Relaxed structures from a DFT study of B at the Σ11 (113)[1-10] symmetric tilt grain boundary in fcc Cu

They can include metastable forms and reference structures, such as a clean host or a free molecule. Learned potentials proposed many of the starting structures, and made any amorphous part.

A slab (Cu175), relaxed in r2SCAN with the first 24 atoms held:
175
Lattice="5.0567 -8.3857 0 5.0567 8.3857 0 0 0 35.59" pbc="T T F"
Cu 3.158 -3.975 16.061
Cu 5.686 -3.975 16.061
Cu 1.893 0.218 16.061
Cu 4.422 0.218 16.061
Cu 6.95 0.218 16.061
Cu 9.479 0.218 16.061
Cu 3.158 4.411 16.061
Cu 5.686 4.411 16.061
Cu 5.686 -6.247 17.254
Cu 1.893 -2.054 17.254
Cu 4.422 -2.054 17.254
Cu 6.95 -2.054 17.254
Cu 3.158 2.139 17.254
Cu 5.686 2.139 17.254
Cu 8.214 2.139 17.254
Cu 4.422 6.332 17.254
Cu 3.158 -3.977 18.452
Cu 5.686 -3.977 18.452
Cu 1.893 0.216 18.452
Cu 4.422 0.216 18.452
Cu 6.95 0.216 18.452
Cu 9.479 0.216 18.452
Cu 3.158 4.409 18.452
Cu 5.686 4.409 18.452
Cu 4.448 -4.37 6.507
Cu 6.976 -4.37 6.507
Cu 0.656 -0.177 6.507
Cu 3.184 -0.177 6.507
Cu 5.712 -0.177 6.508
Cu 8.241 -0.177 6.508
Cu 4.448 4.016 6.508
Cu 6.977 4.016 6.507
Cu 4.448 -6.657 7.431
Cu 3.184 -2.464 7.431
Cu 5.712 -2.464 7.432
Cu 8.24 -2.465 7.432
Cu 1.92 1.728 7.431
Cu 4.448 1.728 7.432
Cu 6.977 1.728 7.432
Cu 5.712 5.921 7.432
Cu 3.182 -4.776 8.56
Cu 5.71 -4.776 8.56
Cu 1.918 -0.583 8.56
Cu 4.446 -0.584 8.56
Cu 6.974 -0.584 8.56
Cu 9.503 -0.583 8.56
Cu 3.182 3.609 8.56
Cu 5.71 3.609 8.56
Cu 5.707 -7.044 9.624
Cu 1.915 -2.851 9.624
Cu 4.443 -2.851 9.624
Cu 6.971 -2.851 9.624
Cu 3.179 1.341 9.624
Cu 5.707 1.341 9.624
Cu 8.236 1.341 9.624
Cu 4.443 5.534 9.624
Cu 4.439 -5.134 10.71
Cu 6.968 -5.134 10.71
Cu 0.647 -0.942 10.71
Cu 3.175 -0.942 10.71
Cu 5.704 -0.942 10.71
Cu 8.232 -0.942 10.71
Cu 4.439 3.251 10.71
Cu 6.968 3.251 10.71
Cu 3.17 -3.225 11.782
Cu 5.699 -3.225 11.782
Cu 1.906 0.968 11.782
Cu 4.434 0.968 11.782
Cu 6.963 0.968 11.782
Cu 9.492 0.968 11.782
Cu 3.17 5.161 11.782
Cu 5.699 5.161 11.782
Cu 5.695 -5.515 12.87
Cu 1.902 -1.322 12.871
Cu 4.431 -1.322 12.871
Cu 6.959 -1.322 12.871
Cu 3.166 2.871 12.871
Cu 5.695 2.87 12.871
Cu 8.223 2.87 12.871
Cu 4.431 7.063 12.871
Cu 4.427 -3.605 13.928
Cu 6.955 -3.605 13.928
Cu 0.634 0.588 13.929
Cu 3.163 0.588 13.928
Cu 5.691 0.588 13.928
Cu 8.22 0.588 13.928
Cu 4.427 4.781 13.928
Cu 6.955 4.781 13.928
Cu 4.425 -5.893 15.046
Cu 3.161 -1.7 15.046
Cu 5.689 -1.7 15.046
Cu 8.218 -1.7 15.046
Cu 1.897 2.493 15.046
Cu 4.425 2.493 15.046
Cu 6.953 2.493 15.047
Cu 5.689 6.686 15.046
Cu 4.425 -5.894 19.461
Cu 3.16 -1.701 19.462
Cu 5.69 -1.701 19.461
Cu 8.219 -1.701 19.461
Cu 1.897 2.491 19.461
Cu 4.425 2.492 19.462
Cu 6.954 2.492 19.462
Cu 5.689 6.685 19.461
Cu 4.428 -3.604 20.585
Cu 6.959 -3.604 20.584
Cu 0.636 0.588 20.586
Cu 3.165 0.589 20.587
Cu 5.694 0.588 20.586
Cu 8.222 0.589 20.587
Cu 4.43 4.782 20.587
Cu 6.956 4.782 20.587
Cu 5.696 -5.515 21.631
Cu 1.901 -1.322 21.636
Cu 4.43 -1.323 21.633
Cu 6.962 -1.323 21.633
Cu 3.167 2.871 21.635
Cu 5.696 2.87 21.635
Cu 8.225 2.87 21.635
Cu 4.433 7.064 21.636
Cu 3.171 -3.224 22.732
Cu 5.699 -3.225 22.727
Cu 1.906 0.97 22.734
Cu 4.435 0.969 22.735
Cu 6.963 0.969 22.735
Cu 9.493 0.97 22.734
Cu 3.171 5.162 22.732
Cu 5.699 5.162 22.736
Cu 4.442 -5.133 23.797
Cu 6.966 -5.133 23.797
Cu 0.646 -0.936 23.805
Cu 3.173 -0.938 23.798
Cu 5.704 -0.94 23.788
Cu 8.234 -0.939 23.798
Cu 4.439 3.254 23.797
Cu 6.969 3.254 23.797
Cu 5.708 -7.038 24.894
Cu 4.446 -2.85 24.88
Cu 6.97 -2.85 24.88
Cu 1.917 -2.844 24.888
Cu 3.176 1.345 24.887
Cu 5.708 1.347 24.888
Cu 8.241 1.345 24.887
Cu 4.444 5.541 24.887
Cu 3.185 -4.765 25.957
Cu 5.712 -4.77 25.968
Cu 1.92 -0.555 25.97
Cu 4.451 -0.573 25.953
Cu 6.973 -0.572 25.953
Cu 9.504 -0.554 25.97
Cu 3.183 3.621 25.958
Cu 5.712 3.628 25.963
Cu 3.185 -2.489 27.024
Cu 5.714 -2.498 27.028
Cu 8.244 -2.489 27.025
Cu 4.444 1.698 27.021
Cu 6.984 1.698 27.021
Cu 5.714 5.899 27.031
Cu 4.478 -6.668 27.074
Cu 1.894 1.717 27.074
Cu 4.455 -4.392 28.121
Cu 6.976 -4.392 28.12
Cu 0.659 -0.155 28.145
Cu 3.189 -0.178 28.141
Cu 8.244 -0.178 28.142
Cu 5.717 -0.185 28.153
Cu 4.447 4.028 28.156
Cu 6.984 4.027 28.155
Cu 1.921 -2.066 29.076
Cu 4.449 -2.099 29.071
Cu 6.984 -2.099 29.071
Cu 3.232 2.106 29.058
Cu 5.715 2.118 29.07
Cu 8.197 2.106 29.059
Cu 4.455 6.32 29.076

A slab (BCu175), relaxed in r2SCAN with the first 24 atoms held:
176
Lattice="5.0567 -8.3857 0 5.0567 8.3857 0 0 0 35.59" pbc="T T F"
Cu 3.157 -3.975 16.061
Cu 5.686 -3.975 16.061
Cu 1.893 0.218 16.061
Cu 4.422 0.218 16.061
Cu 6.95 0.218 16.061
Cu 9.479 0.218 16.061
Cu 3.157 4.411 16.061
Cu 5.686 4.411 16.061
Cu 5.686 -6.247 17.254
Cu 1.893 -2.054 17.254
Cu 4.422 -2.054 17.254
Cu 6.95 -2.054 17.254
Cu 3.158 2.139 17.254
Cu 5.686 2.139 17.254
Cu 8.214 2.139 17.254
Cu 4.422 6.332 17.254
Cu 3.157 -3.977 18.452
Cu 5.686 -3.977 18.452
Cu 1.893 0.216 18.452
Cu 4.422 0.216 18.452
Cu 6.95 0.216 18.452
Cu 9.479 0.216 18.452
Cu 3.157 4.409 18.452
Cu 5.686 4.409 18.452
Cu 4.448 -4.371 6.507
Cu 6.976 -4.371 6.508
Cu 0.655 -0.178 6.507
Cu 3.184 -0.179 6.507
Cu 5.712 -0.178 6.507
Cu 8.241 -0.178 6.507
Cu 4.448 4.015 6.507
Cu 6.976 4.015 6.507
Cu 4.448 -6.658 7.431
Cu 3.184 -2.465 7.432
Cu 5.712 -2.465 7.431
Cu 8.241 -2.465 7.432
Cu 1.92 1.728 7.432
Cu 4.448 1.728 7.432
Cu 6.977 1.728 7.432
Cu 5.712 5.92 7.431
Cu 3.181 -4.777 8.56
Cu 5.71 -4.777 8.56
Cu 1.918 -0.584 8.56
Cu 4.446 -0.584 8.56
Cu 6.974 -0.584 8.56
Cu 9.503 -0.584 8.56
Cu 3.182 3.609 8.56
Cu 5.71 3.609 8.559
Cu 5.707 -7.045 9.623
Cu 1.914 -2.852 9.625
Cu 4.443 -2.852 9.624
Cu 6.971 -2.852 9.624
Cu 3.179 1.341 9.625
Cu 5.707 1.341 9.625
Cu 8.236 1.341 9.625
Cu 4.443 5.534 9.624
Cu 4.44 -5.135 10.71
Cu 6.968 -5.135 10.71
Cu 0.647 -0.942 10.71
Cu 3.175 -0.942 10.71
Cu 5.704 -0.942 10.71
Cu 8.232 -0.942 10.71
Cu 4.439 3.251 10.709
Cu 6.968 3.251 10.709
Cu 3.17 -3.225 11.782
Cu 5.699 -3.225 11.782
Cu 1.906 0.968 11.782
Cu 4.434 0.968 11.783
Cu 6.963 0.968 11.783
Cu 9.491 0.968 11.782
Cu 3.17 5.161 11.782
Cu 5.699 5.161 11.783
Cu 5.695 -5.515 12.871
Cu 1.902 -1.323 12.871
Cu 4.431 -1.322 12.871
Cu 6.959 -1.322 12.871
Cu 3.166 2.87 12.871
Cu 5.695 2.871 12.87
Cu 8.223 2.87 12.87
Cu 4.43 7.063 12.871
Cu 4.427 -3.605 13.928
Cu 6.955 -3.605 13.928
Cu 0.634 0.588 13.928
Cu 3.162 0.588 13.928
Cu 5.691 0.588 13.929
Cu 8.22 0.588 13.928
Cu 4.426 4.781 13.929
Cu 6.955 4.781 13.929
Cu 4.425 -5.893 15.046
Cu 3.161 -1.7 15.046
Cu 5.689 -1.7 15.046
Cu 8.218 -1.7 15.046
Cu 1.897 2.493 15.046
Cu 4.425 2.493 15.046
Cu 6.953 2.493 15.045
Cu 5.689 6.686 15.046
Cu 4.424 -5.894 19.46
Cu 3.162 -1.701 19.461
Cu 5.689 -1.702 19.463
Cu 8.215 -1.702 19.461
Cu 1.897 2.491 19.461
Cu 4.426 2.492 19.462
Cu 6.952 2.492 19.462
Cu 5.689 6.683 19.46
Cu 4.428 -3.605 20.59
Cu 6.958 -3.605 20.59
Cu 0.636 0.588 20.583
Cu 3.168 0.588 20.586
Cu 5.693 0.588 20.585
Cu 8.218 0.587 20.587
Cu 4.429 4.781 20.586
Cu 6.957 4.782 20.586
Cu 5.695 -5.517 21.633
Cu 1.903 -1.324 21.631
Cu 4.432 -1.323 21.639
Cu 6.96 -1.323 21.639
Cu 3.171 2.87 21.634
Cu 5.696 2.872 21.64
Cu 8.221 2.869 21.635
Cu 4.432 7.061 21.632
Cu 3.166 -3.225 22.736
Cu 5.699 -3.226 22.738
Cu 1.911 0.963 22.721
Cu 4.441 0.969 22.733
Cu 6.956 0.969 22.735
Cu 9.486 0.963 22.722
Cu 3.175 5.163 22.735
Cu 5.7 5.159 22.735
Cu 4.431 -5.134 23.792
Cu 6.973 -5.135 23.792
Cu 0.645 -0.949 23.797
Cu 3.169 -0.941 23.801
Cu 5.702 -0.934 23.804
Cu 8.235 -0.939 23.801
Cu 4.441 3.255 23.808
Cu 6.962 3.255 23.809
Cu 5.705 -7.059 24.839
Cu 1.909 -2.849 24.897
Cu 4.437 -2.844 24.886
Cu 6.976 -2.845 24.886
Cu 3.191 1.338 24.873
Cu 8.222 1.341 24.876
Cu 5.706 1.356 24.913
Cu 4.447 5.536 24.897
Cu 5.708 -4.746 25.927
Cu 3.171 -4.758 25.969
Cu 1.906 -0.583 25.981
Cu 4.442 -0.561 25.959
Cu 6.979 -0.561 25.961
Cu 9.516 -0.582 25.983
Cu 3.19 3.628 25.968
Cu 5.71 3.626 26
Cu 4.46 -6.684 26.949
Cu 1.905 1.698 26.943
Cu 3.183 -2.513 27.045
Cu 5.713 -2.474 27.024
Cu 8.243 -2.512 27.045
Cu 4.427 1.711 27.076
Cu 6.994 1.71 27.075
Cu 5.712 5.887 27.056
Cu 3.206 -0.198 28.13
Cu 8.223 -0.198 28.13
Cu 4.498 -4.388 28.17
Cu 6.926 -4.383 28.169
Cu 5.714 -0.184 28.156
Cu 4.414 3.992 28.209
Cu 7.014 3.992 28.21
Cu 0.656 0.117 28.402
B 5.719 -6.089 28.534
Cu 4.446 -2.095 29.085
Cu 6.984 -2.092 29.084
Cu 1.897 -2.013 29.065
Cu 2.911 2.044 29.064
Cu 8.502 2.045 29.066
Cu 5.711 2.092 29.098
Cu 4.476 6.376 29.063

A slab (BCu176), relaxed in r2SCAN with the first 24 atoms held:
177
Lattice="5.0567 -8.3857 0 5.0567 8.3857 0 0 0 35.59" pbc="T T F"
Cu 3.157 -3.975 16.061
Cu 5.686 -3.975 16.061
Cu 1.893 0.218 16.061
Cu 4.422 0.218 16.061
Cu 6.95 0.218 16.061
Cu 9.479 0.218 16.061
Cu 3.157 4.411 16.061
Cu 5.686 4.411 16.061
Cu 5.686 -6.247 17.254
Cu 1.893 -2.054 17.254
Cu 4.422 -2.054 17.254
Cu 6.95 -2.054 17.254
Cu 3.158 2.139 17.254
Cu 5.686 2.139 17.254
Cu 8.214 2.139 17.254
Cu 4.422 6.332 17.254
Cu 3.157 -3.977 18.452
Cu 5.686 -3.977 18.452
Cu 1.893 0.216 18.452
Cu 4.422 0.216 18.452
Cu 6.95 0.216 18.452
Cu 9.479 0.216 18.452
Cu 3.157 4.409 18.452
Cu 5.686 4.409 18.452
B 3.183 2.387 6.314
Cu 6.968 -4.423 6.432
Cu 4.456 3.96 6.432
Cu 4.438 -4.36 6.507
Cu 0.635 -0.23 6.481
Cu 5.734 -0.228 6.482
Cu 8.241 -0.213 6.486
Cu 3.185 0.101 6.46
Cu 6.986 4.027 6.508
Cu 3.183 -2.378 7.343
Cu 4.397 -6.668 7.434
Cu 5.723 -2.485 7.419
Cu 8.242 -2.488 7.412
Cu 7.025 1.719 7.43
Cu 5.7 5.9 7.422
Cu 1.751 1.707 7.487
Cu 4.615 1.708 7.487
Cu 1.921 -0.589 8.541
Cu 4.442 -0.587 8.542
Cu 3.182 -4.755 8.561
Cu 5.691 -4.754 8.571
Cu 6.973 -0.584 8.552
Cu 9.505 -0.585 8.551
Cu 3.179 3.592 8.56
Cu 5.726 3.632 8.57
Cu 6.973 -2.852 9.611
Cu 1.922 -2.839 9.609
Cu 4.434 -2.838 9.61
Cu 3.178 1.334 9.618
Cu 8.235 1.347 9.639
Cu 4.44 5.534 9.61
Cu 5.684 -7.047 9.65
Cu 5.729 1.338 9.652
Cu 4.433 -5.126 10.719
Cu 6.964 -5.135 10.712
Cu 0.648 -0.942 10.707
Cu 3.175 -0.938 10.707
Cu 5.702 -0.943 10.707
Cu 8.232 -0.94 10.703
Cu 4.441 3.252 10.711
Cu 6.97 3.261 10.718
Cu 3.17 -3.217 11.779
Cu 5.699 -3.22 11.772
Cu 1.908 0.969 11.782
Cu 4.431 0.97 11.781
Cu 6.966 0.967 11.795
Cu 9.486 0.968 11.795
Cu 3.171 5.159 11.77
Cu 5.699 5.166 11.772
Cu 5.694 -5.513 12.874
Cu 1.903 -1.321 12.871
Cu 4.431 -1.321 12.871
Cu 6.961 -1.325 12.868
Cu 3.167 2.871 12.87
Cu 5.696 2.873 12.875
Cu 8.223 2.874 12.878
Cu 4.43 7.062 12.868
Cu 4.429 -3.603 13.925
Cu 6.957 -3.605 13.923
Cu 0.636 0.587 13.926
Cu 3.164 0.588 13.931
Cu 5.691 0.589 13.927
Cu 8.22 0.586 13.936
Cu 4.427 4.782 13.924
Cu 6.954 4.784 13.925
Cu 4.426 -5.892 15.049
Cu 3.161 -1.701 15.046
Cu 5.69 -1.699 15.046
Cu 8.218 -1.701 15.044
Cu 1.898 2.493 15.045
Cu 4.425 2.494 15.045
Cu 6.954 2.494 15.048
Cu 5.689 6.685 15.045
Cu 4.426 -5.895 19.462
Cu 3.16 -1.701 19.461
Cu 5.689 -1.701 19.461
Cu 8.217 -1.702 19.462
Cu 1.897 2.491 19.46
Cu 4.425 2.491 19.46
Cu 6.953 2.491 19.462
Cu 5.688 6.684 19.46
Cu 4.428 -3.605 20.587
Cu 6.956 -3.606 20.588
Cu 0.636 0.587 20.587
Cu 3.164 0.587 20.587
Cu 5.692 0.588 20.588
Cu 8.221 0.588 20.587
Cu 4.428 4.78 20.588
Cu 6.956 4.781 20.587
Cu 5.696 -5.518 21.634
Cu 1.902 -1.324 21.634
Cu 4.431 -1.324 21.634
Cu 6.96 -1.324 21.634
Cu 3.167 2.869 21.633
Cu 5.695 2.869 21.634
Cu 8.224 2.869 21.634
Cu 4.431 7.062 21.635
Cu 3.17 -3.226 22.734
Cu 5.698 -3.226 22.735
Cu 1.906 0.966 22.735
Cu 4.434 0.967 22.735
Cu 6.963 0.967 22.734
Cu 9.491 0.966 22.734
Cu 3.17 5.159 22.734
Cu 5.698 5.16 22.734
Cu 4.438 -5.134 23.797
Cu 6.967 -5.134 23.797
Cu 0.646 -0.941 23.798
Cu 3.174 -0.941 23.797
Cu 5.702 -0.941 23.797
Cu 8.231 -0.941 23.797
Cu 4.438 3.252 23.798
Cu 6.967 3.252 23.797
Cu 5.707 -7.042 24.887
Cu 1.915 -2.849 24.887
Cu 4.443 -2.849 24.887
Cu 6.972 -2.849 24.887
Cu 3.179 1.344 24.888
Cu 5.707 1.344 24.887
Cu 8.236 1.343 24.887
Cu 4.443 5.537 24.887
Cu 3.183 -4.761 25.961
Cu 5.711 -4.761 25.961
Cu 1.919 -0.568 25.962
Cu 4.447 -0.568 25.962
Cu 6.975 -0.568 25.962
Cu 9.504 -0.568 25.962
Cu 3.183 3.625 25.963
Cu 5.711 3.625 25.961
Cu 4.45 -6.685 27.033
Cu 3.186 -2.492 27.033
Cu 5.714 -2.492 27.033
Cu 8.242 -2.492 27.033
Cu 1.921 1.7 27.033
Cu 4.45 1.7 27.033
Cu 6.978 1.7 27.034
Cu 5.714 5.893 27.033
Cu 4.452 -4.374 28.156
Cu 6.98 -4.374 28.157
Cu 0.66 -0.181 28.157
Cu 3.188 -0.182 28.158
Cu 5.716 -0.182 28.157
Cu 8.245 -0.182 28.156
Cu 4.452 4.011 28.157
Cu 6.98 4.011 28.156
Cu 5.716 -6.279 29.085
Cu 1.924 -2.087 29.085
Cu 4.452 -2.087 29.086
Cu 6.98 -2.086 29.086
Cu 3.188 2.106 29.085
Cu 5.716 2.106 29.086
Cu 8.244 2.106 29.085
Cu 4.452 6.299 29.085
